Relaxed structures: amorphous SiO2/HfO2 with an oxide layer of 50% Ba and 50% Gd

Each slab has the added oxide between SiO2 below and HfO2 above. Learned potentials melted, quenched and relaxed it. DFT then relaxed only its middle, for up to 12 steps.

A slab (Ba4Gd4Hf24O106Si24), relaxed in r2SCAN:
162
Lattice="10.5 0 0 0 10.5 0 0 0 30" pbc="T T F"
O 0.076 7.246 5.376
O 2.615 6.814 5.552
O 7.717 6.801 5.905
O 5.443 2.107 6.042
O 3.907 4.44 5.956
O 1.752 9.341 6.018
O 6.523 4.466 6.093
Si 1.427 7.761 6.127
O 3.986 0.092 6.202
O 5.176 6.732 6.194
Si 9.23 7.217 6.305
Si 3.738 6.014 6.384
O 6.92 10.473 6.388
Si 5.208 3.607 6.519
O 9.103 8.836 6.491
Si 5.449 0.635 6.722
Si 6.545 5.991 6.661
Si 2.524 10.424 6.949
O 1.488 1.186 7.175
Si 8.323 10.082 7.158
O 9.539 5.99 7.349
O 9.348 0.839 7.36
O 10.342 3.313 7.389
O 1.266 7.563 7.744
Si 0.108 1.765 7.87
O 3.376 6.123 7.969
O 5.057 3.62 8.136
Si 10.142 4.735 8.17
O 5.37 0.556 8.341
O 6.45 5.825 8.312
O 2.964 9.984 8.468
O 7.96 9.428 8.585
Si 2.001 6.512 8.74
O 1.083 5.178 8.78
Si 5.653 4.68 9.199
Si 4.172 0.146 9.347
O 0.297 1.671 9.469
O 9.22 4.73 9.509
O 8.838 7.314 9.918
Si 7.848 8.597 9.959
O 4.422 5.185 10.14
O 3.77 1.438 10.204
O 2.274 7.193 10.167
O 6.624 3.955 10.297
O 4.602 9.587 10.432
O 6.467 7.947 10.531
Si 9.163 5.892 10.625
O 8.206 9.72 11.05
Si 0.332 1.804 11.108
O 10.497 6.207 11.517
Si 5.38 8.69 11.498
O 9.949 3.031 11.575
O 10.42 0.339 11.727
O 1.816 2.004 11.722
Si 4.258 4.76 11.706
Si 2.737 7.037 11.692
Si 3.396 1.785 11.753
O 8.169 5.401 11.831
Si 6.932 4.306 11.873
O 4.131 3.211 12.015
O 4.186 7.677 12.003
O 2.908 5.502 12.194
Si 9.198 9.961 12.276
O 5.651 5.178 12.432
O 1.691 7.719 12.743
Si 0.132 7.177 12.845
O 9.715 8.511 12.825
O 5.909 9.401 12.82
O 3.988 0.894 12.949
O 7.354 3.132 12.864
O 8.396 0.214 13.468
Gd 9.681 4.005 13.455
Gd 6.153 0.976 13.703
O 10.282 6.257 14.101
O 0.08 2.193 14.287
Ba 3.795 8.599 14.61
Hf 9.335 1.029 15.128
O 7.603 2.045 15.402
O 5.265 0.326 15.623
O 8.92 4.345 15.739
O 6.202 4.331 15.862
O 9.599 9.74 16.009
O 3.302 6.355 16.068
Si 7.526 3.515 16.169
Ba 8.951 7.234 16.172
Ba 2.941 1.913 16.297
O 5.756 8.136 16.489
O 1.266 4.003 16.567
O 9.989 1.74 16.943
Gd 5.423 6.041 16.998
O 3.164 9.531 16.989
Hf 2.317 5.438 17.411
Hf 5.301 9.874 17.36
Hf 10.035 3.616 17.492
O 7.947 3.322 17.739
O 3.648 4.057 17.934
Gd 9.7 10.315 18.097
O 7.377 6.181 18.218
O 4.358 1.041 18.264
O 0.518 5.86 18.388
O 7.282 10.073 18.356
O 0.552 8.563 18.475
O 1.223 0.713 18.61
O 4.054 6.308 18.797
Hf 2.336 9.518 18.799
O 4.324 9.183 19.304
O 10.333 3.04 19.385
Hf 4.02 4.366 19.908
O 8.955 8.062 19.941
Hf 0.364 7.057 19.984
Hf 7.574 6.482 20.113
Hf 4.309 1.219 20.193
O 2.728 2.751 20.209
Ba 7.791 2.839 20.208
O 5.322 2.901 20.166
O 2.225 7.971 20.228
Hf 1.044 1.793 20.292
Hf 7.553 9.607 20.252
Hf 4.22 7.472 20.375
O 6.287 8.04 20.43
O 9.274 0.299 20.578
O 2.479 0.226 20.736
O 5.772 5.499 20.709
O 9.353 5.61 20.712
O 6.026 0.304 20.813
O 2.597 5.471 20.796
O 0.671 1.559 22.39
O 4.162 1.559 22.39
O 7.668 1.554 22.388
O 0.675 6.806 22.371
O 4.158 6.807 22.372
O 7.668 6.801 22.369
O 0.67 4.277 22.583
O 4.17 4.278 22.583
O 7.669 4.272 22.574
O 0.672 9.531 22.573
O 4.168 9.531 22.573
O 7.67 9.527 22.566
Hf 2.42 0.15 22.87
Hf 5.92 0.144 22.865
Hf 9.421 0.144 22.866
Hf 2.419 5.394 22.861
Hf 5.92 5.388 22.857
Hf 9.42 5.388 22.857
Hf 0.669 2.807 23.977
Hf 4.169 2.808 23.977
Hf 7.67 2.805 23.973
Hf 0.672 8.054 23.957
Hf 4.168 8.056 23.958
Hf 7.67 8.053 23.953
O 5.92 1.509 24.343
O 9.419 1.507 24.345
O 2.418 6.762 24.336
O 5.918 6.76 24.323
O 9.421 6.757 24.325
O 2.419 1.512 24.353
O 2.42 3.956 24.396
O 5.923 3.954 24.395
O 9.416 3.952 24.395
O 2.42 9.204 24.389
O 5.922 9.2 24.384
O 9.418 9.197 24.383

A slab (Ba4Gd4Hf24O106Si24), relaxed in r2SCAN:
162
Lattice="10.5 0 0 0 10.5 0 0 0 30" pbc="T T F"
O 3.533 9.895 5.434
O 1.272 0.677 5.523
O 3.287 2.171 5.49
O 3.229 7.18 5.784
O 9.991 2.781 5.877
Si 2.821 0.724 6.037
O 2.45 4.68 6.001
O 9.232 0.253 6.226
O 5.011 3.895 6.178
Si 0.002 1.269 6.284
O 7.404 2.807 6.333
Si 3.462 3.5 6.397
Si 3.416 8.642 6.465
Si 2.376 6.126 6.695
Si 8.826 3.444 6.805
O 8.62 5.064 6.904
O 0.836 6.633 6.857
Si 6.089 3.212 7.181
O 1.993 8.897 7.261
O 4.726 8.61 7.398
O 7.237 9.408 7.352
Si 8.752 9.887 7.526
O 3.221 0.674 7.643
O 6.768 6.92 7.597
O 9.786 8.64 7.698
O 0.48 1.343 7.844
Si 0.744 7.982 7.787
O 5.498 1.942 8.003
O 3.233 3.182 7.996
Si 7.53 5.58 8.02
Si 6.188 8.374 8.016
O 6.457 4.384 8.232
O 3.021 6.167 8.21
O 9.069 2.975 8.347
Si 3.953 1.817 8.545
O 8.807 0.345 8.845
Si 9.789 1.639 8.904
O 8.357 6.1 9.261
O 1.156 7.622 9.327
O 6.197 8.429 9.62
Si 2.54 6.827 9.681
O 3.896 1.62 10.129
O 3.737 7.829 10.218
O 10.232 1.799 10.432
O 2.352 5.709 10.794
Si 8.585 5.993 10.827
Si 5.104 8.489 10.806
Ba 4.578 4.32 10.901
O 9.713 4.96 11.109
O 4.986 10.021 11.228
Si 4.694 1.077 11.532
O 7.093 5.553 11.475
O 8.886 7.467 11.498
O 5.783 2.19 11.822
Si 10.197 1.634 12.068
O 5.646 7.674 12.115
O 2.587 3.271 12.268
Gd 0.93 4.78 12.344
O 8.925 0.72 12.54
O 1.131 0.989 12.482
O 3.663 0.945 12.81
O 10.063 3.038 12.816
Si 6.453 6.396 12.754
Si 2.349 1.902 13.095
Si 9.12 7.51 13.104
O 5.397 5.406 13.428
O 0.044 6.774 13.431
O 7.757 6.747 13.697
Ba 7.455 2.939 13.764
O 9.118 8.928 13.817
O 6.807 10.384 13.909
Si 8.391 10.403 13.886
O 2.584 7.443 14.437
O 1.589 5.158 14.606
O 2.163 2.184 14.664
Si 1.138 6.801 14.777
Ba 4.47 9.672 14.819
O 9.012 0.565 15.221
Gd 4 5.736 15.175
O 9.925 3.536 15.745
O 4.618 3.693 15.849
Hf 1.316 3.501 15.955
O 0.278 7.295 16.001
O 5.279 7.29 15.968
O 6.786 2.131 16.473
Si 5.85 3.442 16.829
Ba 8.603 8.174 16.757
Gd 9.223 1.899 16.909
O 6.85 4.722 16.922
O 2.062 4.885 17.194
O 3.105 8.527 17.269
O 0.964 2.033 17.422
O 5.901 9.71 17.413
Hf 4.968 8.022 17.747
O 5.47 3.185 18.441
O 8.606 0.089 18.502
Gd 6.603 1.006 18.467
O 8.598 6.3 18.685
O 8.313 3.122 18.788
O 5.934 6.541 18.791
Hf 7.127 4.936 18.908
O 3.187 10.455 18.877
O 3.386 6.706 18.978
Hf 2.079 8.518 18.959
Hf 1.782 1.381 19.141
O 2.787 3.183 19.14
Hf 1.96 5.152 19.127
O 0.659 9.916 19.212
O 0.81 6.989 19.371
O 5.259 8.562 20.046
O 0.246 4.604 20.057
O 5.43 1.325 20.318
O 0.196 1.641 20.304
Hf 9.593 6.542 20.327
Hf 9.466 10.334 20.281
Hf 4.386 3.117 20.364
Hf 9.376 3.141 20.473
O 5.67 4.734 20.506
Hf 4.688 6.53 20.468
Hf 4.259 10.2 20.537
O 8.833 8.431 20.736
O 8.253 1.395 20.944
O 8.296 4.943 20.894
O 3.148 5.011 20.885
O 2.821 8.607 20.884
O 2.958 1.442 20.964
O 4.208 3.2 22.538
O 4.21 6.701 22.535
O 4.208 10.202 22.538
O 9.461 3.194 22.555
O 9.461 6.696 22.555
O 9.459 10.193 22.552
O 1.683 3.2 22.736
O 6.935 3.202 22.743
O 1.68 6.699 22.732
O 6.937 6.704 22.744
O 1.681 10.197 22.733
O 6.933 10.206 22.745
Hf 2.8 1.449 23.019
Hf 8.051 1.452 23.039
Hf 2.799 4.951 23.019
Hf 8.052 4.952 23.039
Hf 2.799 8.449 23.017
Hf 8.051 8.455 23.038
Hf 0.22 3.196 24.134
Hf 5.461 3.203 24.126
Hf 0.219 6.697 24.134
Hf 5.461 6.704 24.123
Hf 0.219 10.195 24.132
Hf 5.46 10.204 24.127
O 9.428 1.446 24.508
O 4.17 1.456 24.495
O 9.424 4.945 24.512
O 4.168 4.957 24.493
O 4.168 8.454 24.491
O 9.424 8.453 24.511
O 1.37 1.446 24.551
O 6.611 1.456 24.561
O 1.367 4.95 24.551
O 6.608 4.954 24.556
O 1.368 8.444 24.551
O 6.608 8.455 24.557

A slab (Ba4Gd4Hf24O106Si24), relaxed in r2SCAN:
162
Lattice="10.5 0 0 0 10.5 0 0 0 29" pbc="T T F"
O 6.418 1.572 5.055
O 6.151 4.342 5.081
O 4.098 6.416 5.056
O 1.29 6.825 5.101
O 8.534 3.008 5.228
O 9.166 7.465 5.201
O 7.341 9.453 5.362
O 0.769 2.7 5.627
Si 6.956 3.012 5.625
O 6.619 6.899 5.632
O 4.811 10.078 5.62
O 10.021 4.987 5.69
Si 5.498 5.743 5.689
Si 6.309 0.128 5.815
Si 10.364 6.546 5.831
Si 2.75 7.057 5.795
Si 7.791 7.989 5.915
Si 9.867 3.431 6.036
O 2.774 8.665 6.026
O 2.642 0.963 6.085
Si 3.431 10.082 6.449
Si 2.055 2.389 6.583
O 3.116 3.634 6.604
O 5.06 5.32 7.195
O 2.64 6.227 7.189
O 6.863 2.955 7.258
O 6.517 0.387 7.4
O 10.346 6.828 7.442
Si 3.524 4.917 7.548
O 8.091 8.083 7.523
O 9.66 3.035 7.61
O 1.585 2.335 8.142
O 3.594 10.123 8.055
Si 6.589 1.735 8.285
Si 9.029 7.041 8.362
O 8.13 5.674 8.536
Si 0.166 2.67 8.84
O 5.125 2.015 8.97
O 3.407 4.663 9.128
O 1.271 9.435 9.341
O 10.117 1.276 9.364
O 7.558 1.335 9.508
Si 2.843 9.853 9.494
O 9.718 7.601 9.686
O 5.981 4.775 9.809
Si 7.54 5.154 9.975
O 0.224 3.672 10.13
O 3.019 0.822 10.222
Si 8.877 0.946 10.345
Si 4.476 4.718 10.34
Si 0.112 8.806 10.292
Si 4.376 1.725 10.382
O 3.454 8.604 10.367
O 8.292 3.87 10.554
O 9.382 9.894 10.589
O 4.25 3.244 11.097
O 7.671 6.343 11.095
O 4.193 6.091 11.21
O 5.278 0.814 11.342
Si 9.721 3.485 11.491
Si 4.154 7.747 11.588
O 9.068 1.907 11.665
O 0.581 8.339 11.748
O 5.588 8.516 11.728
O 7.444 10.372 12.091
Si 5.883 10.048 12.27
O 9.361 4.853 12.52
O 0.509 3.131 12.605
Si 8.12 5.986 12.625
Ba 1.312 6.049 12.923
Gd 9.37 9.524 12.851
O 3.472 7.699 13.048
O 0.628 0.422 13.287
Ba 6.533 2.393 13.3
O 6.895 5.196 13.369
O 8.735 7.248 13.45
O 5.202 10.382 13.689
Si 0.61 1.972 13.777
O 2.074 2.235 14.528
Ba 2.804 9.98 14.47
Gd 5.156 5.918 14.617
O 8.217 9.953 14.601
O 9.774 2.153 14.753
O 2.871 5.317 14.81
O 4.985 3.648 15.264
Ba 8.871 4.499 15.66
Hf 2.906 3.67 15.759
O 6.678 6.777 15.765
Gd 8.375 8.069 15.824
Hf 8.652 0.796 15.933
O 7.15 2.187 15.9
O 10.256 6.652 16.131
O 10.418 10.109 16.175
O 1.164 3.56 16.761
O 7.609 9.931 17.11
Hf 5.755 3.032 17.2
O 4.159 1.508 17.528
O 3.988 4.238 17.528
O 4.17 8.503 17.591
O 9.4 1.432 17.87
O 7.111 4.277 17.91
Gd 5.557 10.186 17.91
Hf 0.235 6.701 18.036
O 9.351 8.249 17.965
O 9.816 4.814 18.148
Hf 0.127 10.032 18.089
Hf 0.328 2.939 18.399
O 1.375 8.564 18.504
O 1.398 1.033 18.57
O 6.522 1.744 18.585
O 2.092 6.197 18.636
Hf 3.223 8.113 19.192
O 7.113 6.651 19.286
Hf 3.196 1.524 19.352
Hf 3.348 4.805 19.362
Hf 8.215 5.002 19.405
Hf 8.098 1.133 19.493
O 1.901 3.313 19.52
Hf 8.087 8.292 19.531
O 6.912 9.896 19.701
O 3.968 10.121 19.764
O 9.238 3.006 19.904
O 4.41 3.073 19.934
O 4.285 6.529 19.933
O 9.616 6.608 19.913
O 9.521 10.083 19.875
O 3.072 1.321 21.539
O 8.322 1.321 21.542
O 3.072 4.823 21.539
O 8.322 4.822 21.541
O 3.073 8.321 21.539
O 8.323 8.319 21.541
O 0.35 1.318 21.741
O 5.601 1.32 21.737
O 0.35 4.817 21.739
O 5.601 4.819 21.736
O 0.351 8.318 21.738
O 5.601 8.32 21.735
Hf 4.489 3.071 22.022
Hf 9.738 3.067 22.027
Hf 4.488 6.57 22.021
Hf 9.738 6.567 22.026
Hf 4.49 10.071 22.023
Hf 9.74 10.066 22.026
Hf 1.826 1.317 23.126
Hf 7.075 1.319 23.127
Hf 1.826 4.817 23.126
Hf 7.075 4.819 23.127
Hf 1.827 8.316 23.125
Hf 7.074 8.319 23.125
O 3.121 3.069 23.494
O 5.93 3.071 23.55
O 8.371 3.071 23.5
O 3.122 6.57 23.497
O 5.93 6.57 23.548
O 8.371 6.57 23.501
O 3.123 10.069 23.495
O 5.93 10.07 23.548
O 8.372 10.068 23.499
O 0.68 3.068 23.554
O 0.682 6.567 23.551
O 0.681 10.066 23.552

A slab (Ba4Gd4Hf24O106Si24), relaxed in r2SCAN:
162
Lattice="10.5 0 0 0 10.5 0 0 0 30" pbc="T T F"
O 2.559 4.74 5.445
O 5.259 4.156 5.514
O 4.433 6.752 5.458
O 10.474 4.151 5.782
Si 4.066 5.213 5.892
O 2.59 8.597 5.891
O 5.955 1.586 5.999
O 5.133 9.379 5.954
O 7.864 3.404 6.192
O 10.284 9.016 6.169
Si 4.122 8.143 6.298
Si 6.244 3.152 6.379
Si 1.242 4.993 6.396
O 0.971 6.608 6.428
O 7.634 10.082 6.456
Si 6.064 0.06 6.613
Si 1.165 8.214 6.599
Si 9.262 3.897 6.856
Si 8.955 9.348 7.095
O 3.843 5.244 7.491
O 9.126 5.378 7.498
O 8.441 7.936 7.669
O 5.896 3.523 7.925
O 1.379 4.453 7.948
O 4.256 7.725 7.896
O 5.434 0.229 8.113
O 9.848 2.943 8.071
O 1.408 8.662 8.132
O 6.817 6.023 8.272
Si 8.358 6.497 8.348
O 9.446 10.3 8.309
Si 3.867 6.323 8.685
Si 0.545 3.571 9.045
Si 6.134 4.733 8.986
O 7.417 1.298 9.22
O 2.433 6.53 9.358
Si 5.846 0.998 9.453
Si 1.798 8.007 9.596
Si 8.573 0.224 9.66
O 1.478 2.457 9.707
O 4.837 5.502 9.681
O 8.751 6.623 9.931
O 5.12 2.348 10.059
O 10.474 4.513 10.185
O 6.87 4.216 10.327
O 7.691 9.451 10.288
O 0.46 7.826 10.444
O 2.934 8.697 10.563
O 5.426 0.063 10.696
O 9.305 0.997 10.901
Gd 2.955 2.335 11.218
Si 9.738 7.049 11.152
Si 6.018 3.184 11.257
Si 6.421 9.464 11.361
O 5.405 8.218 11.59
Si 0.225 4.376 11.779
O 7.18 2.298 11.918
Si 3.766 8.148 11.9
Si 8.764 1.952 12.135
O 4.793 3.581 12.2
O 1.755 4.045 12.224
O 10.195 5.849 12.176
O 9.137 8.081 12.248
O 9.711 3.236 12.329
O 3.523 6.661 12.421
O 2.467 1.112 12.841
O 6.887 9.96 12.805
O 0.608 9.719 12.935
O 3.284 9.117 13.139
Si 10.003 8.659 13.528
Si 2.068 10.223 13.522
O 8.735 1.231 13.573
Gd 3.42 4.883 13.571
Si 7.709 0.065 14.083
O 8.804 9.367 14.43
O 0.22 7.651 14.517
O 2.197 5.673 15.121
O 2.022 10.133 15.133
O 6.76 0.27 15.318
O 6.936 5.738 15.599
Ba 6.204 8.099 15.569
Gd 2.251 7.88 15.658
O 4.445 3.648 15.864
Ba 9.47 5.588 16.136
Ba 4.273 0.871 16.827
Ba 9.911 9.993 16.817
Hf 5.928 4.663 16.863
Gd 2.663 4.522 16.966
O 4.35 6.061 17.01
O 3.968 8.639 17.026
O 0.608 3.505 17.14
O 7.723 3.548 17.133
O 0.802 7.821 17.223
O 8.031 8.236 17.306
O 1.944 0.769 18.457
O 6.277 0.852 18.565
Hf 4.209 7.358 18.611
Hf 7.433 2.507 18.746
O 5.691 3.599 18.724
O 6.183 6.148 18.651
O 9.381 1.455 18.774
Hf 0.841 2.493 18.776
O 2.381 6.05 18.75
O 2.641 3.365 18.917
O 9.462 6.484 18.904
Hf 7.576 7.611 19.086
Hf 0.906 7.508 19.163
O 5.67 8.6 19.358
O 2.692 8.525 19.573
O 0.221 9.326 19.73
O 0.465 3.917 20.189
O 7.852 3.92 20.155
O 7.965 9.288 20.16
Hf 2.287 10.382 20.198
Hf 6.055 10.364 20.253
Hf 9.386 0.194 20.401
Hf 2.613 4.755 20.405
Hf 5.843 4.872 20.357
Hf 9.416 5.173 20.439
O 4.145 0.516 20.595
O 4.234 6.311 20.596
O 0.716 1.169 20.833
O 7.604 1.237 20.834
O 4.252 3.834 20.936
O 0.684 6.411 20.889
O 7.663 6.402 20.871
O 2.423 5.222 22.469
O 5.924 5.222 22.47
O 9.425 5.222 22.468
O 2.424 10.471 22.471
O 5.923 10.471 22.471
O 9.426 10.471 22.471
O 2.424 2.496 22.663
O 5.924 2.497 22.665
O 9.422 2.497 22.663
O 2.423 7.748 22.661
O 5.924 7.748 22.664
O 9.423 7.748 22.663
Hf 0.672 1.382 22.953
Hf 4.173 1.382 22.954
Hf 7.673 1.382 22.954
Hf 0.673 6.632 22.951
Hf 4.173 6.633 22.952
Hf 7.673 6.633 22.952
Hf 2.424 3.968 24.052
Hf 5.924 3.969 24.053
Hf 9.424 3.969 24.052
Hf 2.424 9.218 24.053
Hf 5.925 9.218 24.054
Hf 9.425 9.218 24.054
O 0.674 0.013 24.428
O 4.173 0.012 24.429
O 7.673 0.011 24.428
O 0.672 5.263 24.426
O 4.173 5.262 24.426
O 7.675 5.262 24.425
O 0.673 2.821 24.476
O 4.174 2.821 24.478
O 7.673 2.82 24.481
O 0.674 8.07 24.477
O 4.173 8.07 24.478
O 7.674 8.07 24.48

A slab (Ba4Gd4Hf24O106Si24), relaxed in r2SCAN:
162
Lattice="10.5 0 0 0 10.5 0 0 0 29" pbc="T T F"
O 8.712 0.802 5.025
O 0.924 1.578 5.139
O 3.571 0.845 5.192
O 3.072 6.178 5.181
O 9.361 3.34 5.267
O 2.744 3.464 5.28
O 6.132 10.405 5.423
O 8.337 8.736 5.466
Si 9.87 1.815 5.604
O 0.664 5.128 5.588
Si 2.43 1.911 5.709
O 8.807 6.131 5.676
O 4.128 8.732 5.651
Si 2.249 4.91 5.829
Si 7.721 10.218 5.768
Si 4.583 10.281 5.95
Si 9.651 4.77 6.01
Si 3.612 7.319 6.237
Si 8.448 7.494 6.507
O 4.711 6.505 7.115
O 9.931 1.533 7.208
O 7.008 7.413 7.2
O 2.352 7.602 7.246
O 2.51 1.845 7.336
O 7.852 10.403 7.381
O 2.392 4.998 7.454
O 4.439 0.126 7.553
O 9.295 4.494 7.583
O 9.434 7.773 7.784
O 7.606 2.42 7.877
O 6.715 4.896 7.965
Si 6.062 6.389 7.975
Si 8.604 1.15 8.062
Si 7.96 3.932 8.335
Si 2.115 6.365 8.285
Si 3.667 1.329 8.354
O 4.771 2.489 8.73
O 0.764 6.554 9.071
Si 9.893 7.34 9.244
O 3.175 6.508 9.504
O 5.786 6.919 9.467
O 8.845 0.681 9.573
O 2.849 0.84 9.68
O 8.479 3.777 9.883
O 9.106 6.213 10.094
O 10.02 8.718 10.058
Si 4.65 3.038 10.332
Si 4.421 7.144 10.328
O 3.155 3.757 10.434
O 0.539 4.192 10.632
Si 9.659 10.216 10.561
O 5.744 4.224 10.655
Si 9.516 4.722 10.687
O 0.548 0.419 10.837
O 4.14 8.602 10.851
Si 2.107 0.805 11.113
O 4.798 1.847 11.363
Si 1.923 3.829 11.487
O 4.468 6.233 11.709
O 8.738 10.021 11.901
O 1.797 2.228 11.977
Si 5.707 5.19 11.983
O 6.984 6.258 12.013
O 9.169 4.856 12.295
O 2.589 10.326 12.279
Ba 2.036 7.603 12.415
Ba 5.275 10.232 12.428
O 9.336 7.511 12.55
O 2.075 4.769 12.763
Si 8.386 6.199 12.804
Si 9.197 9.034 13.151
O 5.603 4.448 13.374
O 0.139 9.486 13.669
Gd 1.285 0.848 14.028
O 8.028 9.108 14.276
O 8.131 6.18 14.39
Ba 3.713 4.567 14.848
O 5.192 8.556 14.753
O 3.083 0.492 15.04
O 2.704 7.119 15.089
Hf 6.745 7.486 15.225
Ba 8.757 3.806 15.537
O 10.311 1.506 15.606
Gd 8.583 0.094 16.109
O 7.304 1.803 16.113
O 6.006 5.833 16.142
Gd 3.594 9.293 16.084
Si 1.57 7.038 16.215
O 0.678 5.676 16.251
O 1.024 8.588 16.335
O 7.314 8.396 16.813
O 2.182 6.932 17.797
O 4.631 3.751 17.89
O 4.743 10.271 17.927
O 2.061 0.139 17.956
O 9.996 0.082 18.048
Gd 6.15 1.919 18.001
O 10.002 3.547 18.016
O 1.972 3.567 17.956
O 4.747 7.317 18.05
O 7.349 0.014 18.107
Hf 5.84 5.429 18.057
O 10.175 7.183 18.238
Hf 0.875 1.843 18.28
O 7.316 4.052 18.307
Hf 0.758 5.267 18.309
Hf 0.811 8.966 18.351
Hf 6.229 8.787 18.518
O 7.144 6.721 18.905
Hf 3.497 0.123 19.541
Hf 3.413 3.591 19.512
Hf 8.657 0.166 19.637
Hf 8.741 3.496 19.591
Hf 3.445 7.087 19.575
O 2.254 1.847 19.748
Hf 8.835 7.267 19.68
O 2.324 8.81 19.676
O 7.593 1.889 19.775
O 2.202 5.367 19.758
O 4.728 1.847 19.969
O 10.125 1.867 19.989
O 9.812 5.338 19.987
O 4.771 5.378 19.98
O 7.62 8.928 19.975
O 4.817 8.879 20.118
O 10.112 8.971 20.08
O 3.639 0.132 21.711
O 8.891 0.126 21.71
O 3.639 3.62 21.702
O 8.894 3.638 21.702
O 3.645 7.109 21.708
O 8.897 7.137 21.701
O 0.917 0.128 21.916
O 6.163 0.13 21.906
O 0.916 3.631 21.904
O 6.168 3.629 21.89
O 0.924 7.132 21.901
O 6.17 7.125 21.891
Hf 5.048 1.88 22.192
Hf 10.305 1.881 22.194
Hf 5.048 5.375 22.186
Hf 10.304 5.383 22.187
Hf 5.056 8.874 22.189
Hf 10.304 8.878 22.199
Hf 2.389 0.127 23.3
Hf 7.636 0.13 23.29
Hf 2.388 3.627 23.291
Hf 7.633 3.633 23.282
Hf 2.388 7.123 23.293
Hf 7.638 7.128 23.282
O 1.237 1.881 23.724
O 3.678 1.88 23.668
O 6.485 1.886 23.715
O 8.924 1.887 23.656
O 1.235 5.381 23.72
O 3.678 5.366 23.662
O 6.483 5.38 23.712
O 8.925 5.387 23.653
O 1.239 8.873 23.73
O 3.68 8.87 23.656
O 6.489 8.876 23.714
O 8.928 8.879 23.666

A slab (Ba4Gd4Hf24O106Si24), relaxed in r2SCAN:
162
Lattice="10.5 0 0 0 10.5 0 0 0 30" pbc="T T F"
O 4.519 5.859 5.455
O 6.736 7.377 5.594
O 4.384 8.617 5.557
O 4.951 3.143 5.79
O 8.844 5.83 5.933
O 5.227 0.574 5.992
Si 5.155 7.275 5.978
O 8.979 3.137 6.132
O 2.621 10.382 6.244
O 0.638 4.596 6.389
Si 4.517 4.554 6.446
Si 8.043 7.101 6.529
Si 4.161 9.939 6.464
O 8.569 0.456 6.638
Si 9.541 4.578 6.648
O 9.036 8.365 6.591
O 1.422 2.11 6.699
Si 5.426 1.963 6.807
O 3.075 4.313 7.14
Si 8.461 1.982 7.153
Si 1.598 0.597 7.28
Si 1.624 3.633 7.254
O 6.899 2.22 7.373
Si 9.264 9.726 7.428
O 0.322 10.137 7.472
O 5.689 4.797 7.553
O 5.017 7.252 7.605
O 7.51 6.721 8.027
O 4.37 9.854 8.103
O 4.508 1.939 8.161
O 9.303 4.631 8.282
Si 6.006 6.187 8.326
O 9.339 2.092 8.535
O 2.257 0.732 8.758
O 1.1 3.578 8.806
Si 3.866 0.668 8.944
O 8.564 9.489 8.895
Si 10.008 3.449 9.167
O 0.559 8.584 9.642
O 5.494 6.301 9.857
Si 9.696 9.333 10.125
O 2.992 7.646 10.274
O 10.121 0.361 10.527
O 4.136 0.718 10.51
O 10.162 3.076 10.769
Si 4.257 6.735 10.883
Si 1.53 8.033 10.871
O 0.636 6.58 11.244
Si 0.182 1.569 11.425
O 3.553 5.419 11.421
O 9.149 8.415 11.377
O 1.84 1.845 11.475
Gd 1.732 4.444 11.678
Si 3.425 1.417 11.78
O 8.589 5.831 11.827
O 4.128 2.855 12.1
Si 9.717 6.994 12.07
O 4.894 7.645 12.053
O 1.368 8.998 12.125
O 6.559 4.143 12.714
O 10.147 1.385 12.898
O 3.67 0.46 13.035
Si 7.584 5.411 13.08
Si 5.301 3.197 13.268
O 5.996 1.664 13.53
O 0.959 4.606 13.531
O 6.823 6.767 13.56
O 10.033 7.213 13.629
Si 5.511 7.799 13.558
O 5.887 9.436 13.6
Si 5.06 0.305 13.949
Gd 10.416 9.63 13.893
O 8.528 4.852 14.25
Gd 8.576 2.291 14.354
O 4.613 3.767 14.558
O 4.66 7.377 14.826
Hf 10.479 5.451 15.083
O 8.917 0.338 15.2
O 1.21 10.226 15.374
O 4.57 0.388 15.452
O 10.183 3.242 15.574
Ba 2.304 2.367 15.665
O 1.705 5.186 16.148
O 7.51 2.995 16.206
Ba 5.819 5.3 16.231
O 10.308 7.385 16.296
Ba 3.16 8.841 16.442
O 9.508 5.247 17.013
Ba 6.576 0.469 17.112
Gd 10.234 10.388 17.175
Hf 9.067 3.294 17.317
Si 9.974 6.657 17.706
O 1.047 1.6 17.836
O 4.037 3.936 17.783
Hf 2.581 5.268 17.9
O 3.962 6.753 17.885
O 8.371 9.321 17.896
O 1.24 9.017 18.083
O 8.736 1.536 18.191
O 0.82 6.438 18.689
O 8.677 6.916 18.706
O 4.862 1.661 18.89
O 1.292 3.918 19.053
O 8.141 3.951 19.052
O 4.812 9.128 19.101
O 5.873 5.39 19.643
Hf 4.649 3.633 19.702
Hf 1.266 1.901 19.75
Hf 4.621 7.134 19.778
Hf 8.367 9.116 19.773
O 10.159 10.492 19.799
O 7.053 0.188 20.034
Hf 8.153 1.99 20.047
O 3.244 5.388 19.986
Hf 1.231 9.147 19.961
O 2.568 0.225 20.073
Hf 7.905 5.742 20.13
Hf 4.644 0.263 20.163
Hf 1.061 5.376 20.442
O 6.732 7.754 20.472
O 10.02 2.543 20.615
O 3.033 2.758 20.605
O 6.391 2.859 20.631
O 2.88 7.972 20.584
O 10.028 8.102 20.608
O 9.724 5.206 20.736
O 1.232 1.383 22.185
O 4.724 1.381 22.186
O 8.219 1.381 22.187
O 1.228 6.64 22.16
O 4.721 6.635 22.164
O 8.22 6.636 22.161
O 1.228 3.91 22.37
O 4.724 3.908 22.38
O 8.224 3.907 22.375
O 1.23 9.167 22.358
O 4.733 9.165 22.361
O 8.228 9.165 22.359
Hf 2.98 8.047 22.64
Hf 6.479 8.046 22.642
Hf 9.979 8.05 22.638
Hf 2.975 2.792 22.672
Hf 6.473 2.794 22.673
Hf 9.977 2.795 22.667
Hf 1.227 5.388 23.749
Hf 1.231 0.126 23.762
Hf 4.731 0.126 23.765
Hf 8.229 0.125 23.764
Hf 4.724 5.388 23.756
Hf 8.226 5.388 23.751
O 2.978 1.42 24.146
O 6.473 1.422 24.148
O 9.978 1.421 24.137
O 2.973 6.68 24.117
O 6.473 6.68 24.119
O 9.975 6.68 24.11
O 2.972 4.238 24.192
O 6.476 4.24 24.191
O 9.978 4.24 24.185
O 2.982 9.476 24.176
O 6.482 9.477 24.181
O 9.98 9.477 24.176
